Relaxed structures from a DFT study of Mo((CH3)3CN)2(CH3NCH2)(N(CH3)2) adsorbed on Mo(321)

They can include metastable forms and reference structures, such as a clean host or a free molecule. Learned potentials proposed many of the starting structures, and made any amorphous part.

A slab (C12H29Mo100N4), relaxed in rev-vdW-DF2 with the first 45 atoms held:
145
Lattice="13.6343 0 0 -5.9991 12.2436 0 0 0 27.5" pbc="T T F"
Mo 0 0 6
Mo 2.363 1.36 6
Mo 4.727 2.721 6
Mo 7.09 4.081 6
Mo 9.453 5.442 6
Mo -1.818 6.802 6
Mo 0.545 8.162 6
Mo 2.909 9.523 6
Mo 5.272 10.883 6
Mo 9.271 0.291 6.841
Mo 11.635 1.652 6.841
Mo 0.364 3.012 6.841
Mo 2.727 4.373 6.841
Mo 5.09 5.733 6.841
Mo 7.453 7.093 6.841
Mo -3.818 8.454 6.841
Mo -1.454 9.814 6.841
Mo 0.909 11.175 6.841
Mo 4.908 0.583 7.683
Mo 7.272 1.943 7.683
Mo 9.635 3.304 7.683
Mo -1.636 4.664 7.683
Mo 0.727 6.025 7.683
Mo 3.09 7.385 7.683
Mo 5.454 8.745 7.683
Mo 7.817 10.106 7.683
Mo -3.454 11.466 7.683
Mo 0.545 0.875 8.525
Mo 2.909 2.235 8.525
Mo 5.272 3.595 8.525
Mo 7.635 4.956 8.525
Mo 9.998 6.316 8.525
Mo -1.272 7.677 8.525
Mo 1.091 9.037 8.525
Mo 3.454 10.397 8.525
Mo 5.817 11.758 8.525
Mo 9.817 1.166 9.366
Mo 12.18 2.526 9.366
Mo 0.909 3.887 9.366
Mo 3.272 5.247 9.366
Mo 5.636 6.608 9.366
Mo 7.999 7.968 9.366
Mo -3.272 9.328 9.366
Mo -0.909 10.689 9.366
Mo 1.454 12.049 9.366
Mo 3.096 0.116 10.212
Mo 5.446 1.465 10.199
Mo 7.811 2.837 10.223
Mo 10.174 4.192 10.212
Mo -1.08 5.552 10.203
Mo 1.292 6.915 10.205
Mo 3.647 8.275 10.215
Mo 6.009 9.639 10.216
Mo -5.26 11.003 10.221
Mo 12.393 0.432 11.066
Mo 1.128 1.782 11.068
Mo 3.497 3.137 11.06
Mo 5.834 4.497 11.086
Mo 8.179 5.863 11.106
Mo -3.062 7.222 11.056
Mo -0.692 8.573 11.055
Mo 1.677 9.938 11.063
Mo 4.035 11.307 11.064
Mo -0.348 11.578 11.837
Mo 7.99 0.675 11.855
Mo 10.373 2.065 11.902
Mo -0.909 3.444 11.888
Mo 1.503 4.795 11.904
Mo 3.888 6.143 11.929
Mo 6.202 7.521 11.92
Mo 8.571 8.881 11.908
Mo -2.702 10.227 11.89
Mo -0.528 6.445 12.745
Mo 3.689 0.976 12.796
Mo 6.032 2.332 12.792
Mo 8.38 3.691 12.778
Mo 10.738 5.075 12.768
Mo 1.857 7.791 12.756
Mo 4.195 9.162 12.775
Mo 6.549 10.527 12.771
Mo -4.712 11.871 12.759
Mo 12.867 1.271 13.493
Mo 1.524 2.679 13.468
Mo 8.734 6.719 13.479
Mo -2.562 8.042 13.467
Mo -0.172 9.436 13.459
Mo 2.175 10.808 13.47
Mo 4.527 12.159 13.481
Mo 4.014 3.954 13.617
Mo 6.405 5.285 13.83
Mo -0.394 4.294 14.249
Mo 1.955 5.643 14.221
Mo 4.337 6.988 14.231
Mo 6.745 8.391 14.206
Mo -4.538 9.711 14.224
Mo -2.13 10.965 14.209
Mo 8.592 1.602 14.253
Mo 10.99 2.973 14.271
Mo 6.176 0.202 14.375
H 3.726 1.173 14.9
C 3.269 2.216 14.89
H 2.261 2.115 15.399
Mo 6.291 2.872 15.506
N 4.128 3.152 15.581
H 9.267 4.272 15.746
N 6.606 4.846 15.77
N 5.793 0.911 16.141
H 8.198 7.022 16.122
N 8.4 2.392 16.232
H 10.458 2.998 16.354
C 9.403 3.425 16.437
H 5.838 7.563 16.419
H 2.46 4.106 16.48
H -2.479 11.593 16.517
C 3.48 3.754 16.749
H 4.637 6.309 16.829
H -0.231 10.516 16.8
C 6.747 5.653 17.014
H 8.032 0.474 17.056
H 9.739 0.989 17.109
H 4.058 4.609 17.102
C 8.071 6.44 17.057
C 5.627 6.711 17.103
H 3.195 0.977 17.165
C 8.691 1.329 17.214
H 8.952 5.803 17.178
C 3.773 0.061 17.333
C 5.292 0.315 17.407
H 9.416 3.804 17.479
H 3.378 3.027 17.574
C -0.046 11.187 17.655
H 1.041 11.265 17.789
H 8.052 7.158 17.893
H 5.554 7.133 18.118
H 8.567 1.71 18.246
H 7.388 3.923 18.192
C 6.67 4.751 18.261
H -2.576 11.839 18.267
H 5.667 4.321 18.389
H 5.061 2.205 18.48
C 5.549 1.232 18.614
H -0.468 10.725 18.562
H 6.62 1.401 18.77
H 6.902 5.332 19.167
H 5.143 0.774 19.529

A slab (C12H29Mo100N4), relaxed in rev-vdW-DF2 with the first 45 atoms held:
145
Lattice="13.6343 0 0 -5.9991 12.2436 0 0 0 27.5" pbc="T T F"
Mo 0 0 6
Mo 2.363 1.36 6
Mo 4.727 2.721 6
Mo 7.09 4.081 6
Mo 9.453 5.442 6
Mo -1.818 6.802 6
Mo 0.545 8.162 6
Mo 2.909 9.523 6
Mo 5.272 10.883 6
Mo 9.271 0.291 6.841
Mo 11.635 1.652 6.841
Mo 0.364 3.012 6.841
Mo 2.727 4.373 6.841
Mo 5.09 5.733 6.841
Mo 7.453 7.093 6.841
Mo -3.818 8.454 6.841
Mo -1.454 9.814 6.841
Mo 0.909 11.175 6.841
Mo 4.908 0.583 7.683
Mo 7.272 1.943 7.683
Mo 9.635 3.304 7.683
Mo -1.636 4.664 7.683
Mo 0.727 6.025 7.683
Mo 3.09 7.385 7.683
Mo 5.454 8.745 7.683
Mo 7.817 10.106 7.683
Mo -3.454 11.466 7.683
Mo 0.545 0.875 8.525
Mo 2.909 2.235 8.525
Mo 5.272 3.595 8.525
Mo 7.635 4.956 8.525
Mo 9.998 6.316 8.525
Mo -1.272 7.677 8.525
Mo 1.091 9.037 8.525
Mo 3.454 10.397 8.525
Mo 5.817 11.758 8.525
Mo 9.817 1.166 9.366
Mo 12.18 2.526 9.366
Mo 0.909 3.887 9.366
Mo 3.272 5.247 9.366
Mo 5.636 6.608 9.366
Mo 7.999 7.968 9.366
Mo -3.272 9.328 9.366
Mo -0.909 10.689 9.366
Mo 1.454 12.049 9.366
Mo 3.09 0.105 10.226
Mo 5.465 1.47 10.221
Mo 7.832 2.828 10.21
Mo 10.185 4.197 10.208
Mo -1.082 5.555 10.213
Mo 1.278 6.925 10.216
Mo 3.643 8.276 10.221
Mo 5.997 9.626 10.197
Mo -5.273 11 10.227
Mo 5.85 4.491 11.049
Mo 4.03 11.296 11.045
Mo 12.358 0.415 11.061
Mo 1.096 1.78 11.101
Mo 3.48 3.127 11.061
Mo 8.213 5.862 11.052
Mo -3.056 7.226 11.07
Mo -0.697 8.596 11.065
Mo 1.675 9.95 11.071
Mo 8.059 0.701 11.929
Mo 10.423 2.069 11.92
Mo -0.886 3.458 11.892
Mo 1.482 4.798 11.905
Mo 3.826 6.133 11.869
Mo 6.179 7.517 11.899
Mo 8.521 8.857 11.863
Mo -2.739 10.213 11.941
Mo -0.345 11.594 11.908
Mo 8.392 3.704 12.746
Mo 3.643 0.948 12.8
Mo 6.022 2.329 12.759
Mo 10.737 5.077 12.774
Mo -0.523 6.45 12.758
Mo 1.861 7.775 12.772
Mo 4.214 9.137 12.756
Mo 6.542 10.522 12.755
Mo -4.731 11.847 12.79
Mo 6.35 5.307 13.422
Mo 8.699 6.742 13.448
Mo 1.678 2.647 13.483
Mo 3.983 3.963 13.458
Mo -2.57 8.04 13.452
Mo -0.234 9.422 13.471
Mo 2.141 10.768 13.488
Mo 12.964 1.313 13.717
Mo 4.569 12.076 13.725
Mo 6.149 0.177 14.232
Mo 8.537 1.571 14.243
Mo 10.858 2.942 14.205
Mo -0.352 4.33 14.194
Mo 2.051 5.646 14.241
Mo 4.375 6.925 14.287
Mo 6.732 8.262 14.339
Mo -2.151 11.029 14.329
Mo -4.669 9.749 14.368
Mo 6.774 11.473 15.28
H 7.084 5.349 15.583
N 4.847 11.52 15.629
N -0.295 1.096 15.667
H 1.927 2.715 15.909
N 5.774 7.034 15.946
H 2.113 10.923 15.855
H 3.177 9.489 15.972
N -3.315 10.234 15.963
H -0.066 3.977 16.302
C 6.545 5.87 16.408
H -1.93 8.692 16.374
C -4.575 10.787 16.373
H 8.683 0.807 16.527
C 2.848 10.391 16.506
H -4.544 11.867 16.509
H 12.001 3.127 16.735
H 2.277 1.199 16.778
C 1.667 2.112 16.806
H 4.44 8.409 16.849
C 4.015 11.337 16.831
C 0.152 1.846 16.858
H 5.891 5.134 16.911
C -2.728 9.253 16.886
C -0.557 3.209 16.957
H 7.342 6.179 17.114
C 5.079 7.567 17.125
H -3.492 8.536 17.237
H -5.004 10.261 17.243
C 9.431 0.448 17.267
H 10.22 1.207 17.362
H 2.29 10.095 17.409
H 4.452 6.785 17.597
H 5.629 10.087 17.612
H 1.981 2.707 17.68
H -2.293 9.766 17.763
H 5.804 7.919 17.885
H -0.448 3.637 17.968
C 4.873 10.788 17.992
H 0.163 0.051 18.137
H 8.9 0.355 18.228
C -0.198 1.087 18.152
H 12.348 1.078 18.296
H 5.394 11.6 18.511
H 4.255 10.259 18.735
H 0.255 1.589 19.02

A slab (C12H29Mo100N4), relaxed in rev-vdW-DF2 with the first 45 atoms held:
145
Lattice="13.6343 0 0 -5.9991 12.2436 0 0 0 27.5" pbc="T T F"
Mo 0 0 6
Mo 2.363 1.36 6
Mo 4.727 2.721 6
Mo 7.09 4.081 6
Mo 9.453 5.442 6
Mo -1.818 6.802 6
Mo 0.545 8.162 6
Mo 2.909 9.523 6
Mo 5.272 10.883 6
Mo 9.271 0.291 6.841
Mo 11.635 1.652 6.841
Mo 0.364 3.012 6.841
Mo 2.727 4.373 6.841
Mo 5.09 5.733 6.841
Mo 7.453 7.093 6.841
Mo -3.818 8.454 6.841
Mo -1.454 9.814 6.841
Mo 0.909 11.175 6.841
Mo 4.908 0.583 7.683
Mo 7.272 1.943 7.683
Mo 9.635 3.304 7.683
Mo -1.636 4.664 7.683
Mo 0.727 6.025 7.683
Mo 3.09 7.385 7.683
Mo 5.454 8.745 7.683
Mo 7.817 10.106 7.683
Mo -3.454 11.466 7.683
Mo 0.545 0.875 8.525
Mo 2.909 2.235 8.525
Mo 5.272 3.595 8.525
Mo 7.635 4.956 8.525
Mo 9.998 6.316 8.525
Mo -1.272 7.677 8.525
Mo 1.091 9.037 8.525
Mo 3.454 10.397 8.525
Mo 5.817 11.758 8.525
Mo 9.817 1.166 9.366
Mo 12.18 2.526 9.366
Mo 0.909 3.887 9.366
Mo 3.272 5.247 9.366
Mo 5.636 6.608 9.366
Mo 7.999 7.968 9.366
Mo -3.272 9.328 9.366
Mo -0.909 10.689 9.366
Mo 1.454 12.049 9.366
Mo 3.113 0.114 10.21
Mo 5.464 1.482 10.216
Mo 7.822 2.836 10.219
Mo 10.185 4.198 10.218
Mo -1.089 5.56 10.21
Mo 1.281 6.912 10.188
Mo 3.628 8.277 10.23
Mo 6.003 9.634 10.211
Mo -5.257 10.995 10.204
Mo 12.389 0.417 11.058
Mo 1.125 1.772 11.063
Mo 3.489 3.145 11.069
Mo 5.845 4.514 11.072
Mo 8.21 5.871 11.069
Mo -3.059 7.223 11.062
Mo -0.683 8.583 11.059
Mo 1.652 9.94 11.084
Mo 3.995 11.304 11.102
Mo 1.459 4.776 11.838
Mo 8.021 0.717 11.918
Mo 10.383 2.072 11.91
Mo -0.895 3.405 11.877
Mo 3.802 6.128 11.885
Mo 6.196 7.511 11.904
Mo 8.583 8.88 11.891
Mo -2.676 10.233 11.908
Mo -0.291 11.588 11.932
Mo -0.508 6.39 12.694
Mo 3.66 0.992 12.757
Mo 6.006 2.37 12.776
Mo 8.365 3.723 12.773
Mo 10.733 5.059 12.757
Mo 1.803 7.78 12.823
Mo 4.183 9.147 12.758
Mo 6.564 10.514 12.751
Mo -4.706 11.884 12.753
Mo 12.894 1.239 13.468
Mo 1.622 2.653 13.47
Mo 3.966 4.023 13.482
Mo 6.333 5.37 13.487
Mo 8.697 6.703 13.48
Mo -2.589 8.062 13.475
Mo 4.544 12.15 13.479
Mo -0.19 9.415 13.582
Mo 2.209 10.725 13.871
Mo 6.175 0.227 14.215
Mo 8.57 1.576 14.227
Mo 10.893 2.889 14.224
Mo -0.342 4.233 14.213
Mo 6.765 8.383 14.235
Mo -4.56 9.71 14.236
Mo -2.225 11.101 14.221
Mo 4.391 7.077 14.328
Mo 1.947 5.681 14.374
H -1.001 6.873 15.291
Mo 1.93 8.314 15.549
H -2.289 8.145 15.637
H 4.888 9.678 15.647
N -0.258 8.806 15.711
N 2.404 10.278 15.801
C -1.25 7.756 15.894
C 5.122 8.635 15.87
N 1.463 6.341 16.144
N 3.965 7.853 16.234
H 4.598 11.802 16.271
H -0.009 3.872 16.426
H -1.707 10.204 16.409
H 8.474 0.876 16.482
H -1.055 5.367 16.451
H 5.943 8.541 16.611
C -0.657 9.87 16.633
H 0.013 10.727 16.56
H 6.905 0.078 16.841
H 2.369 3.934 16.913
C -0.295 4.791 16.996
H -1.372 7.454 16.952
C 7.967 0.129 17.131
C 2.705 11.02 17.065
C 4.201 11.376 17.211
C 0.992 5.588 17.34
H 5.248 6.538 17.301
C 4.253 7.006 17.398
H 3.506 6.223 17.463
H 4.807 10.508 17.496
H -0.688 9.512 17.683
C 1.987 4.481 17.788
H -0.777 4.404 17.909
H 4.318 12.142 17.994
H 8.014 0.538 18.153
H 2.804 9.191 18.241
H -0.002 7.295 18.308
H 4.247 7.607 18.327
C 2.315 10.173 18.292
H 1.457 3.766 18.438
H 2.834 4.864 18.368
H 1.232 10.02 18.368
C 0.756 6.533 18.529
H 1.69 7.052 18.789
H 2.651 10.668 19.216
H 0.426 5.967 19.414

A slab (C12H29Mo100N4), relaxed in rev-vdW-DF2 with the first 45 atoms held:
145
Lattice="13.6343 0 0 -5.9991 12.2436 0 0 0 27.5" pbc="T T F"
Mo 0 0 6
Mo 2.363 1.36 6
Mo 4.727 2.721 6
Mo 7.09 4.081 6
Mo 9.453 5.442 6
Mo -1.818 6.802 6
Mo 0.545 8.162 6
Mo 2.909 9.523 6
Mo 5.272 10.883 6
Mo 9.271 0.291 6.841
Mo 11.635 1.652 6.841
Mo 0.364 3.012 6.841
Mo 2.727 4.373 6.841
Mo 5.09 5.733 6.841
Mo 7.453 7.093 6.841
Mo -3.818 8.454 6.841
Mo -1.454 9.814 6.841
Mo 0.909 11.175 6.841
Mo 4.908 0.583 7.683
Mo 7.272 1.943 7.683
Mo 9.635 3.304 7.683
Mo -1.636 4.664 7.683
Mo 0.727 6.025 7.683
Mo 3.09 7.385 7.683
Mo 5.454 8.745 7.683
Mo 7.817 10.106 7.683
Mo -3.454 11.466 7.683
Mo 0.545 0.875 8.525
Mo 2.909 2.235 8.525
Mo 5.272 3.595 8.525
Mo 7.635 4.956 8.525
Mo 9.998 6.316 8.525
Mo -1.272 7.677 8.525
Mo 1.091 9.037 8.525
Mo 3.454 10.397 8.525
Mo 5.817 11.758 8.525
Mo 9.817 1.166 9.366
Mo 12.18 2.526 9.366
Mo 0.909 3.887 9.366
Mo 3.272 5.247 9.366
Mo 5.636 6.608 9.366
Mo 7.999 7.968 9.366
Mo -3.272 9.328 9.366
Mo -0.909 10.689 9.366
Mo 1.454 12.049 9.366
Mo 3.088 0.114 10.225
Mo 5.449 1.471 10.212
Mo 7.826 2.831 10.205
Mo 10.194 4.193 10.202
Mo -1.081 5.553 10.211
Mo 1.282 6.922 10.218
Mo 3.647 8.281 10.221
Mo 6.008 9.64 10.213
Mo -5.278 10.987 10.2
Mo 12.407 0.416 11.072
Mo 1.103 1.773 11.073
Mo 3.461 3.145 11.09
Mo 5.837 4.497 11.067
Mo 8.214 5.848 11.054
Mo -3.054 7.214 11.062
Mo -0.693 8.59 11.066
Mo 1.667 9.956 11.068
Mo 4.04 11.302 11.067
Mo 8.558 8.852 11.835
Mo 8 0.722 11.887
Mo 10.414 2.065 11.905
Mo -0.856 3.429 11.919
Mo 1.482 4.8 11.916
Mo 3.848 6.153 11.915
Mo 6.202 7.505 11.889
Mo -2.734 10.194 11.862
Mo -0.358 11.576 11.918
Mo 8.378 3.72 12.747
Mo 3.662 0.979 12.751
Mo 6.017 2.342 12.769
Mo 10.754 5.07 12.753
Mo -0.541 6.431 12.768
Mo 1.813 7.802 12.777
Mo 4.193 9.144 12.757
Mo 6.605 10.499 12.802
Mo -4.673 11.853 12.79
Mo 4.024 3.98 13.519
Mo 6.343 5.317 13.473
Mo 8.726 6.705 13.457
Mo -2.539 8.086 13.477
Mo -0.216 9.43 13.489
Mo 2.162 10.784 13.488
Mo 4.447 12.198 13.475
Mo 1.638 2.587 13.618
Mo 12.923 1.245 13.657
Mo 8.533 1.565 14.243
Mo 10.864 2.919 14.224
Mo -0.404 4.281 14.23
Mo 1.996 5.693 14.205
Mo 4.358 6.994 14.23
Mo 6.769 8.226 14.207
Mo 6.294 0.201 14.28
Mo -4.524 9.721 14.352
Mo -2.171 11.141 14.368
H 6.639 10.674 14.889
C 6.188 11.726 14.899
H 5.181 11.615 15.408
Mo 1.616 0.058 15.52
N 13.057 0.387 15.621
H 4.134 2.067 15.572
H 3.539 3.801 15.668
N 2.033 2.276 15.768
C 3.398 2.729 16.037
N -4.969 10.363 16.108
N -2.49 11.919 16.137
H 0.101 2.993 16.326
H 0.294 11.642 16.327
H 5.728 1.161 16.427
H 6.469 8.678 16.501
H 11.585 1.579 16.612
C 1.159 3.073 16.637
H 1.447 4.146 16.593
H 8.683 7.697 16.788
C 5.776 0.18 16.944
C 12.424 0.891 16.851
H -1.087 9.821 16.979
H 3.605 2.825 17.118
H 6.063 10.296 17.129
C 6.691 9.415 17.305
C -1.624 11.907 17.33
H 12.015 0.056 17.443
C 8.195 9.743 17.367
H -0.491 1.425 17.478
C 8.941 8.411 17.585
H -3.606 8.556 17.556
H 1.232 2.764 17.702
H 6.426 0.323 17.821
C -1.439 10.452 17.81
H 6.368 8.938 18.244
H -2.382 10.036 18.18
H 4.13 1.563 18.419
H -5.661 11.649 18.425
H 2.722 0.482 18.511
C 3.82 0.514 18.493
H 8.664 7.971 18.557
H -0.701 10.415 18.628
C -5.2 10.663 18.575
H -4.128 10.805 18.749
H 4.19 0.132 19.456
H 8.001 10.219 19.485
